Relaxed structures from a DFT study of an As dangling bond (backed by one As, one Ga and one In) near the interface of Al2O3 on As-terminated In0.5Ga0.5As(001)

They can include metastable forms and reference structures, such as a clean host or a free molecule. Learned potentials proposed many of the starting structures, and made any amorphous part.

A periodic cell (Al58As56Ga24H3In24O81, charge -1), relaxed in HSE06:
246
Lattice="11.849 0 0 0 11.7451 0 -0.5169 -0.4714 31.2563" pbc="T T T"
As 0.931 0.744 0.226
As 7.939 2.067 0.234
As 4.147 4.71 0.206
As 9.67 9.816 0.229
As 8.171 7.814 0.257
As 10.66 4.858 0.405
H 5.256 5.733 0.396
As 0.646 6.56 0.53
As 3.482 9.347 0.65
In 5.836 8.723 1.512
In 11.802 2.768 1.556
Ga 2.647 11.466 1.613
In 5.747 2.897 1.653
Ga 8.707 11.548 1.742
Ga 8.992 5.97 1.837
In 11.512 8.758 1.772
Ga 2.614 5.746 1.879
As 4.11 1.307 3.012
As 10.085 1.386 3.094
As 7.379 4.414 3.087
As 4.2 7.206 3.155
As 7.262 10.154 3.21
As 1.42 4.129 3.283
As 1.354 10.105 3.258
As 10.146 7.315 3.481
Ga 8.686 2.833 4.552
Ga 2.792 8.64 4.634
In 11.599 11.623 4.64
In 5.666 11.653 4.614
Ga 2.845 2.728 4.663
In 5.713 5.719 4.662
In 11.715 5.668 4.734
Ga 8.641 8.736 4.753
As 1.415 1.296 6.12
As 7.317 1.361 6.067
As 10.028 4.243 6.134
As 4.119 10.154 6.12
As 4.173 4.21 6.153
As 1.448 7.187 6.152
As 7.276 7.216 6.16
As 10.042 10.184 6.181
Ga 8.672 -0.087 7.582
In 5.765 2.773 7.627
In 11.669 2.786 7.572
Ga 2.791 5.705 7.586
Ga 8.672 5.75 7.588
In 5.707 8.704 7.62
In 11.663 8.665 7.591
Ga 2.76 11.588 7.609
As 4.146 1.307 9.09
As 10.063 1.338 9.056
As 1.4 4.268 9.058
As 7.322 4.29 9.091
As 4.13 7.181 9.062
As 10.045 7.209 9.073
As 1.4 10.127 9.091
As 7.324 10.182 9.071
In 11.649 -0.13 10.534
Ga 2.775 2.807 10.518
Ga 8.718 2.82 10.509
In 11.622 5.708 10.528
Ga 2.762 8.622 10.531
Ga 8.687 8.71 10.539
In 5.753 -0.131 10.588
In 5.698 5.739 10.564
As 1.375 1.386 11.985
As 7.359 1.406 12.014
As 10.075 4.213 12.039
As 1.355 7.169 11.999
As 7.296 7.23 12.001
As 4.179 10.056 11.982
As 10.074 10.167 12.036
As 4.124 4.244 12.052
Ga 2.79 -0.15 13.294
Ga 8.651 5.712 13.394
Ga 8.755 -0.018 13.474
In 5.79 2.843 13.548
Ga 2.669 5.675 13.477
In -0.194 8.656 13.496
In -0.174 2.796 13.592
In 5.745 8.648 13.584
As 4.137 1.254 14.79
As 1.421 10.252 14.806
As 4.007 7.127 14.928
As 9.966 7.143 14.865
As 7.398 10.277 14.889
As 10.123 1.348 15.14
As 1.374 4.255 15.137
As 7.311 4.422 15.053
Ga 8.776 8.785 16.3
Ga 2.847 8.871 16.268
In 5.621 -0.192 16.372
Ga 2.776 2.535 16.408
Ga 8.695 2.936 16.471
In 11.517 5.794 16.48
In -0.088 -0.223 16.594
In 5.511 5.73 16.564
As 0.734 7.992 17.483
As 6.572 7.981 17.509
H 8.428 0.331 17.743
As 4.566 3.529 17.744
As 2.121 0.575 17.772
As 7.318 1.367 17.777
As 10.636 9.482 17.898
As 4.673 9.605 17.857
As 9.993 4.517 18.253
H 1.052 7.7 18.935
Al 3.018 3.958 19.443
O 9.617 -0.22 19.755
O 1.418 4.674 19.76
O 6.885 5.915 19.831
Al -0.158 3.764 19.878
Al 6.921 7.858 19.907
O 0 1.978 19.967
Al 8.639 5.723 19.983
Al 1.571 1.064 20.07
Al 7.473 1.754 20.212
O 6.953 9.631 20.19
O 4.539 0.356 20.326
O 8.782 7.498 20.397
Al 10.412 1.069 20.52
O 9.14 2.351 20.538
Al 8.348 10.683 20.521
O 2.76 2.492 20.609
O 3.831 5.176 20.558
Al 5.647 10.835 20.646
O 6.096 2.792 20.723
Al 4.497 1.965 20.779
Al 5.481 5.763 20.88
O 7.143 0.175 20.964
Al 2.144 5.848 21.048
O 5.458 7.529 21.089
O 1.125 -0.112 21.269
O 2.645 7.53 21.403
O 11.158 3.884 21.602
O 8.745 4.968 21.609
O 0.406 6.392 21.61
Al 9.843 8.254 21.666
O -0.304 8.894 21.84
O 9.142 9.883 21.882
Al 9.346 3.338 22.035
Al 4.147 8.333 22.017
O 4.752 10.046 22.029
O 10.51 0.762 22.295
O 6.243 5.134 22.403
Al 1.093 7.867 22.38
Al 0.647 10.412 22.365
O 4.405 2.67 22.502
Al 6.181 3.333 22.472
O 2.012 4.784 22.511
Al 0.209 4.994 22.649
O 7.803 2.561 22.657
Al 2.73 3.233 22.805
Al 7.923 5.896 22.931
O 9.265 7.175 22.984
O 1.943 9.415 23.015
Al 9.735 10.843 23.24
Al 11.427 1.865 23.347
O 1.247 2.458 23.315
Al 4.802 10.986 23.597
O 5.899 0.762 23.746
O 10.119 3.024 23.689
O 4.104 7.728 23.717
O 11.41 10.72 23.822
O 8.472 0.019 24.024
Al 7.483 1.484 24.024
O 3.55 0.52 24.132
O 1.234 7.332 24.081
O 7.084 7.046 24.245
O 6.114 3.165 24.314
O -0.389 5.186 24.331
O 8.315 4.856 24.39
O 6.138 10.024 24.386
Al 4.648 1.944 24.456
O 9.05 9.433 24.523
O 3.232 3.3 24.634
Al 8.81 7.71 24.631
Al 2.582 8.587 24.564
Al 5.383 7.181 24.791
Al 9.968 4.314 24.926
O 3.774 9.972 24.853
O 0.008 1.374 24.993
Al 7.72 10.445 24.979
Al 6.674 4.64 25.114
Al 1.536 2.372 25.233
O 5.098 5.479 25.269
Al 0.792 6.156 25.33
Al -0.12 -0.299 25.406
Al 3.037 -0.301 25.688
O 7.906 1.673 25.806
Al 3.582 4.62 25.832
O 2.44 5.889 25.942
O 9.613 6.951 25.93
O 1.371 10.728 25.93
Al 5.334 9.84 26.008
O 2.48 1.291 26.299
O 4.951 1.976 26.266
O 0.982 3.639 26.268
O 5.321 8.083 26.316
O 2.239 8.425 26.317
O 10.346 0.06 26.491
O 9.861 3.456 26.464
Al 9.522 1.67 26.633
O 7.122 10.217 26.607
Al 6.564 2.338 26.765
O 6.819 4.103 26.757
O 0.282 6.749 26.914
O 4.433 11.104 26.883
Al 10.535 7.572 27.283
O 11.153 9.261 27.26
Al 1.142 9.54 27.341
O 3.512 3.85 27.461
Al 2.125 6.97 27.492
Al 3.512 2.03 27.56
Al 1.112 3.644 27.997
Al 10.649 10.826 28.005
Al 5.191 7.605 28.051
O 3.826 6.508 28.241
O 8.507 8.406 28.249
Al 9.697 3.703 28.335
Al 7.744 9.965 28.266
O 9.384 1.932 28.392
O 6.91 1.981 28.407
Al 6.761 4.862 28.356
O 6.587 6.595 28.426
O 0.492 11.123 28.373
O 1.877 2.122 28.634
O 11.364 4.079 28.705
O 1.677 5.287 28.707
O 1.787 8.447 28.659
O 9.056 11.115 28.679
Al 4.774 11.205 28.653
O 8.465 4.912 28.762
O 4.7 9.142 28.78
O 4.483 1.327 28.906
O 10.356 6.723 28.854
Al 3.621 4.879 28.99
O 6.568 11.114 29.009
Al 8.465 6.859 29.127
Al 7.983 0.764 29.219
O 5.439 4.085 29.208
O 2.999 11.036 29.194
Al 1.573 0.45 29.362
Al -0.09 5.702 29.399
Al 3.065 9.274 29.594
Al 5.712 2.347 29.704

A periodic cell (Al58As56Ga24H3In24O81, net moment 1 μB), relaxed in HSE06:
246
Lattice="11.849 0 0 0 11.7451 0 -0.5169 -0.4714 31.2563" pbc="T T T"
As 0.93 0.746 0.22
As 7.947 2.101 0.24
As 4.148 4.725 0.2
As 8.1 7.744 0.274
As 10.653 4.836 0.395
H 5.25 5.754 0.396
As 0.657 6.51 0.492
As 3.448 9.346 0.637
As 9.535 9.711 0.57
In 5.776 8.716 1.537
In 11.811 2.763 1.56
Ga 2.651 11.478 1.598
Ga 8.52 0.024 1.725
In 5.709 2.949 1.673
In 11.645 8.657 1.805
Ga 2.617 5.726 1.889
Ga 9.002 5.923 1.858
As 4.112 1.309 3.008
As 10.089 1.389 3.096
As 7.377 4.41 3.106
As 4.187 7.192 3.17
As 7.265 10.163 3.176
As 1.416 4.125 3.29
As 1.373 10.126 3.27
As 10.143 7.304 3.482
Ga 8.691 2.832 4.571
In 5.669 11.668 4.624
Ga 2.847 2.727 4.672
In 5.714 5.723 4.684
Ga 2.796 8.642 4.652
In 11.59 11.617 4.652
In 11.72 5.665 4.755
Ga 8.657 8.754 4.756
As 1.415 1.294 6.117
As 7.323 1.363 6.073
As 10.031 4.241 6.143
As 4.132 10.153 6.12
As 4.174 4.207 6.158
As 1.451 7.191 6.16
As 7.285 7.232 6.152
As 10.045 10.185 6.193
Ga 8.672 -0.086 7.599
In 5.765 2.774 7.641
In 11.676 2.784 7.586
Ga 2.794 5.705 7.597
Ga 8.676 5.756 7.595
In 5.715 8.707 7.634
In 11.667 8.662 7.611
Ga 2.765 11.59 7.613
As 4.149 1.305 9.094
As 10.067 1.337 9.061
As 1.404 4.27 9.063
As 7.326 4.295 9.091
As 4.136 7.181 9.063
As 10.048 7.207 9.08
As 1.407 10.13 9.093
As 7.327 10.184 9.08
In 11.655 -0.13 10.543
Ga 2.778 2.807 10.526
Ga 8.722 2.822 10.516
In 11.625 5.707 10.541
Ga 2.768 8.622 10.538
In 5.754 -0.131 10.602
In 5.702 5.739 10.573
Ga 8.691 8.71 10.551
As 1.38 1.386 11.988
As 7.362 1.409 12.017
As 10.078 4.212 12.044
As 1.36 7.172 12.002
As 7.299 7.23 12.005
As 4.182 10.053 11.989
As 10.079 10.166 12.038
As 4.128 4.243 12.054
Ga 2.792 -0.151 13.301
Ga 8.654 5.712 13.401
Ga 8.759 -0.018 13.48
Ga 2.673 5.675 13.482
In -0.19 8.658 13.506
In -0.17 2.794 13.599
In 5.793 2.843 13.556
In 5.748 8.644 13.595
As 4.138 1.254 14.793
As 1.425 10.253 14.814
As 4.011 7.121 14.935
As 9.97 7.143 14.869
As 7.402 10.276 14.89
As 10.128 1.344 15.144
As 1.378 4.255 15.139
As 7.312 4.422 15.057
Ga 8.78 8.784 16.306
Ga 2.849 8.866 16.275
In 5.621 -0.195 16.371
Ga 2.776 2.534 16.412
Ga 8.699 2.935 16.471
In 11.521 5.794 16.484
In -0.084 -0.225 16.606
In 5.514 5.724 16.577
As 0.739 7.989 17.487
As 6.575 7.978 17.51
H 8.428 0.328 17.734
As 2.127 0.579 17.783
As 7.319 1.364 17.768
As 4.567 3.515 17.756
As 10.64 9.478 17.907
As 4.677 9.604 17.86
As 9.994 4.511 18.248
H 1.06 7.695 18.938
Al 3.015 3.952 19.45
O 9.605 -0.23 19.748
O 1.416 4.665 19.761
O 6.884 5.907 19.831
Al -0.159 3.751 19.871
Al 6.919 7.851 19.908
O -0.002 1.965 19.97
Al 8.638 5.719 19.98
Al 1.57 1.054 20.083
Al 7.47 1.746 20.198
O 6.946 9.623 20.192
O 4.526 0.352 20.326
O 8.779 7.493 20.402
Al 10.405 1.057 20.51
O 9.136 2.342 20.529
Al 8.337 10.677 20.519
O 3.829 5.167 20.567
Al 5.635 10.827 20.635
O 2.753 2.496 20.657
O 6.101 2.791 20.717
Al 4.504 1.962 20.773
Al 5.482 5.754 20.881
O 7.132 0.17 20.955
Al 2.14 5.841 21.052
O 5.457 7.52 21.091
O 1.128 -0.121 21.281
O 2.642 7.522 21.413
O 11.153 3.873 21.595
O 8.748 4.964 21.607
O 0.402 6.388 21.608
Al 9.84 8.252 21.667
O -0.308 8.888 21.853
O 9.136 9.881 21.882
Al 9.344 3.329 22.022
Al 4.149 8.323 22.017
O 4.748 10.039 22.027
O 10.502 0.747 22.288
O 6.248 5.129 22.407
Al 1.088 7.855 22.39
Al 0.644 10.403 22.373
O 4.419 2.657 22.505
Al 6.186 3.328 22.467
O 1.997 4.761 22.507
Al 0.199 4.988 22.637
O 7.803 2.555 22.653
Al 2.72 3.197 22.749
Al 7.929 5.894 22.926
O 9.27 7.173 22.99
O 1.932 9.402 23.031
Al 9.733 10.849 23.232
Al 11.421 1.845 23.341
O 1.247 2.423 23.311
Al 4.804 10.98 23.592
O 10.114 3.006 23.677
O 4.108 7.725 23.72
O 5.9 0.752 23.753
O 11.408 10.731 23.828
O 8.476 0.024 24.03
Al 7.48 1.485 24.023
O 3.549 0.513 24.124
O 1.242 7.302 24.088
O 7.087 7.041 24.246
O 6.124 3.156 24.317
O -0.395 5.174 24.324
Al 4.645 1.942 24.44
O 8.324 4.855 24.388
O 6.138 10.017 24.39
O 9.047 9.438 24.526
O 3.228 3.294 24.616
Al 8.803 7.716 24.629
Al 2.583 8.573 24.56
Al 5.389 7.18 24.791
Al 9.968 4.291 24.905
O 3.771 9.967 24.855
O -0.021 1.393 25.012
Al 7.719 10.451 24.979
Al 6.681 4.64 25.102
Al 1.535 2.382 25.211
O 5.108 5.475 25.265
Al 0.821 6.098 25.324
Al -0.126 -0.289 25.409
Al 3.03 -0.3 25.675
O 7.905 1.668 25.813
Al 3.596 4.609 25.808
O 2.475 5.897 25.942
O 1.362 10.738 25.939
O 9.581 6.983 25.96
Al 5.326 9.842 26.004
O 0.995 3.672 26.241
O 2.47 1.297 26.283
O 4.948 1.976 26.262
O 5.329 8.085 26.32
O 2.232 8.432 26.314
O 10.332 0.043 26.501
O 9.867 3.451 26.453
Al 9.53 1.665 26.614
O 7.12 10.238 26.614
Al 6.562 2.341 26.759
O 6.824 4.103 26.75
O 0.303 6.709 26.911
O 4.424 11.108 26.881
Al 10.59 7.55 27.252
O 11.153 9.248 27.273
Al 1.143 9.548 27.342
Al 3.507 2.032 27.536
O 3.514 3.851 27.451
Al 2.153 6.981 27.473
Al 1.118 3.65 27.976
Al 10.637 10.817 28.009
Al 5.212 7.612 28.054
O 3.84 6.522 28.249
Al 9.699 3.706 28.311
Al 6.764 4.85 28.348
Al 7.707 10.01 28.283
O 9.382 1.933 28.379
O 6.906 2.018 28.421
O 6.598 6.583 28.431
O 8.428 8.461 28.393
O 0.481 11.117 28.381
O 1.865 2.124 28.616
Al 4.763 11.219 28.645
O 11.364 4.094 28.68
O 1.691 5.284 28.702
O 1.791 8.444 28.654
O 9.061 11.112 28.738
O 8.469 4.91 28.763
O 10.349 6.744 28.834
O 4.715 9.152 28.785
O 4.464 1.336 28.898
Al 3.622 4.886 28.971
O 6.556 11.171 29.019
Al 8.452 6.857 29.109
Al 8.003 0.802 29.21
O 5.432 4.096 29.211
O 2.994 11.037 29.191
Al 1.566 0.454 29.349
Al -0.077 5.722 29.341
Al 3.071 9.274 29.584
Al 5.679 2.355 29.69

A periodic cell (Al58As56Ga24H3In24O81, charge +1), relaxed in HSE06:
246
Lattice="11.849 0 0 0 11.7451 0 -0.5169 -0.4714 31.2563" pbc="T T T"
As 7.976 2.408 0.113
As 0.92 0.739 0.217
As 4.104 4.734 0.175
As 8.019 7.709 0.31
As 10.597 4.806 0.373
H 5.192 5.774 0.405
As 0.558 6.526 0.495
As 3.398 9.283 0.606
Ga 8.663 0.425 1.38
As 9.06 9.716 1.351
In 11.807 2.758 1.554
In 5.663 8.536 1.552
Ga 2.626 11.414 1.575
In 5.643 2.976 1.672
Ga 2.545 5.702 1.872
Ga 8.953 5.867 1.87
In 11.565 8.565 2.029
As 4.16 1.208 2.967
As 10.091 1.383 3.131
As 7.346 4.363 3.13
As 4.118 7.091 3.206
As 7.392 9.76 3.192
As 1.451 4.038 3.282
As 1.377 10.089 3.295
As 10.131 7.089 3.594
In 5.828 11.628 4.535
Ga 8.685 2.818 4.605
Ga 2.878 2.617 4.665
In 5.682 5.647 4.721
Ga 2.801 8.589 4.683
In 11.563 11.528 4.678
In -0.051 5.519 4.827
Ga 8.675 8.493 4.928
As 4.237 10.102 6.045
As 1.42 1.21 6.106
As 7.376 1.296 6.084
As 4.165 4.107 6.172
As 10.057 4.153 6.193
As 1.472 7.131 6.189
As 10.045 10.074 6.22
As 7.247 7.065 6.273
In 11.705 2.687 7.625
Ga 2.807 5.63 7.623
Ga 2.824 11.518 7.578
Ga 8.7 11.569 7.631
In 5.775 2.687 7.652
Ga 8.694 5.637 7.676
In 5.715 8.648 7.675
In 11.688 8.587 7.656
As 4.161 1.227 9.098
As 10.089 1.249 9.086
As 1.414 4.203 9.081
As 7.334 4.183 9.129
As 4.145 7.109 9.083
As 10.06 7.134 9.109
As 1.462 10.066 9.079
As 7.338 10.119 9.103
Ga 2.795 2.74 10.538
Ga 8.742 2.732 10.551
In 11.641 5.641 10.573
In 5.721 5.671 10.591
Ga 2.785 8.556 10.561
Ga 8.706 8.646 10.577
In -0.15 11.536 10.553
In 5.766 11.551 10.628
As 1.397 1.327 11.998
As 7.371 1.341 12.042
As 1.374 7.115 12.019
As 7.309 7.171 12.017
As 4.194 9.991 12.008
As 10.102 10.108 12.042
As 10.089 4.145 12.061
As 4.14 4.181 12.06
Ga 2.808 11.541 13.317
Ga 8.667 5.658 13.412
Ga 8.782 -0.076 13.494
Ga 2.69 5.617 13.495
In -0.175 8.606 13.521
In -0.153 2.735 13.616
In 5.806 2.793 13.572
In 5.763 8.587 13.617
As 4.147 1.21 14.803
As 1.43 10.211 14.823
As 4.02 7.067 14.947
As 9.978 7.098 14.871
As 7.418 10.227 14.897
As 1.391 4.205 15.147
As 7.318 4.38 15.064
As 10.139 1.295 15.157
Ga 8.793 8.74 16.314
Ga 2.857 8.824 16.273
In 5.637 -0.234 16.374
Ga 2.783 2.486 16.425
Ga 8.708 2.899 16.475
In 11.534 5.757 16.479
In 5.528 5.684 16.597
In -0.073 11.478 16.625
As 0.751 7.947 17.491
As 6.577 7.954 17.506
H 8.432 0.303 17.751
As 2.138 0.539 17.799
As 7.322 1.337 17.771
As 4.566 3.477 17.776
As 10.65 9.433 17.915
As 4.671 9.573 17.853
As 9.985 4.504 18.236
H 1.073 7.648 18.941
Al 3.011 3.977 19.446
O 9.622 -0.229 19.738
O 1.412 4.688 19.748
O 6.88 5.927 19.83
Al -0.16 3.766 19.857
Al 6.918 7.875 19.903
O 0.001 1.98 19.958
Al 8.636 5.74 19.956
Al 1.569 1.067 20.083
Al 7.473 1.763 20.196
O 6.944 9.651 20.176
O 4.545 0.382 20.315
O 8.776 7.513 20.395
Al 10.409 1.067 20.497
O 9.142 2.352 20.515
Al 8.343 10.695 20.509
O 3.827 5.197 20.552
Al 5.649 10.86 20.645
Al 4.513 1.999 20.741
O 2.747 2.52 20.668
O 6.113 2.821 20.706
Al 5.478 5.783 20.877
O 7.148 0.191 20.968
Al 2.136 5.873 21.038
O 5.459 7.548 21.093
O 1.122 -0.094 21.29
O 2.641 7.551 21.41
O 11.156 3.893 21.58
O 8.759 4.987 21.581
O 0.4 6.418 21.595
Al 9.835 8.276 21.659
O -0.316 8.912 21.857
O 9.127 9.899 21.881
Al 9.347 3.351 21.999
Al 4.147 8.358 22.008
O 4.753 10.073 22.029
O 10.496 0.76 22.277
O 6.255 5.16 22.401
Al 1.085 7.881 22.387
Al 0.632 10.428 22.373
O 4.426 2.69 22.49
Al 6.189 3.357 22.457
O 1.994 4.783 22.486
O 7.805 2.585 22.638
Al 0.199 5.013 22.617
Al 2.712 3.211 22.701
Al 7.941 5.915 22.893
O 9.247 7.207 22.987
O 1.924 9.432 23.028
Al 9.725 10.869 23.227
Al 11.418 1.865 23.319
O 1.243 2.443 23.293
Al 4.804 11.021 23.589
O 5.902 0.796 23.749
O 10.115 3.025 23.654
O 4.1 7.774 23.717
O 11.398 10.759 23.83
O 8.477 0.045 24.033
Al 7.493 1.509 23.998
O 3.55 0.556 24.113
O 1.241 7.326 24.085
O 6.125 3.214 24.314
O 8.343 4.886 24.349
O -0.397 5.207 24.304
O 7.069 7.022 24.28
Al 4.639 1.993 24.414
O 6.135 10.06 24.402
Al 2.577 8.612 24.549
O 9.028 9.455 24.533
O 3.214 3.332 24.591
Al 8.783 7.734 24.632
Al 5.365 7.225 24.796
Al 9.971 4.317 24.867
O 3.764 10.013 24.856
O -0.038 1.443 25.008
Al 6.679 4.742 25.046
Al 7.716 10.483 24.995
Al 1.528 2.433 25.186
O 5.077 5.521 25.247
Al 0.824 6.112 25.316
Al -0.135 -0.242 25.4
Al 3.02 -0.249 25.66
O 7.921 1.732 25.777
Al 3.583 4.644 25.782
O 2.48 5.946 25.945
O 1.354 10.791 25.936
O 9.553 7.032 25.985
Al 5.311 9.895 26.008
O 4.934 2.04 26.241
O 0.996 3.734 26.22
O 2.454 1.347 26.267
O 5.317 8.136 26.323
O 2.219 8.483 26.302
O 9.879 3.508 26.427
O 10.324 0.085 26.493
Al 9.545 1.722 26.571
O 7.108 10.288 26.635
Al 6.562 2.439 26.669
O 6.835 4.201 26.7
O 0.305 6.738 26.909
O 4.408 11.165 26.884
Al 10.608 7.591 27.235
O 11.145 9.293 27.269
Al 1.135 9.601 27.33
O 3.491 3.898 27.438
Al 3.498 2.081 27.507
Al 2.161 7.04 27.454
Al 1.12 3.7 27.959
Al 10.625 10.866 28.001
Al 5.218 7.676 28.056
O 3.841 6.587 28.25
O 9.379 2 28.34
O 6.891 2.101 28.337
Al 9.699 3.774 28.27
Al 6.772 4.925 28.302
Al 7.684 10.094 28.311
O 6.61 6.655 28.436
O 0.472 11.162 28.377
O 8.393 8.558 28.508
O 1.847 2.166 28.606
O 1.793 8.501 28.64
Al 4.756 11.288 28.642
O 11.361 4.158 28.659
O 8.472 4.976 28.744
O 1.693 5.334 28.706
O 9.055 11.19 28.742
O 10.347 6.814 28.83
O 4.728 9.22 28.79
O 4.449 1.404 28.884
Al 3.616 4.944 28.942
O 6.549 11.278 29.037
Al 8.009 0.911 29.135
Al 8.453 6.922 29.111
O 5.426 4.186 29.17
O 2.998 11.091 29.219
Al 1.558 0.498 29.339
Al -0.072 5.785 29.308
Al 5.673 2.448 29.597
Al 3.075 9.32 29.574
